Relaxed surfaces of Zr7N6F2 (P-3m1)

Miller indices refer to the conventional cell with roughly a = 3.2 Å, c = 21.0 Å. A slab's termination, or an adsorbate's site, needn't be the most stable one. Unless it was free, the lattice is the bulk crystal's, which may come from another functional.

A (0001) slab (2 F, 6 N and 7 Zr atoms), relaxed in r2SCAN:
15
Lattice="3.2472 0 0 -1.6236 2.8121 0 0 0 33.283" pbc="T T F"
F 1.624 0.937 7.492
Zr 0 0 8.828
N 0 1.875 10.001
Zr 1.624 0.937 11.315
N 0 0 12.68
Zr 0 1.875 14.003
N 1.624 0.937 15.313
Zr 0 0 16.642
N 0 1.875 17.97
Zr 1.624 0.937 19.28
N 0 0 20.603
Zr 0 1.875 21.968
N 1.624 0.937 23.282
Zr 0 0 24.455
F 0 1.875 25.791
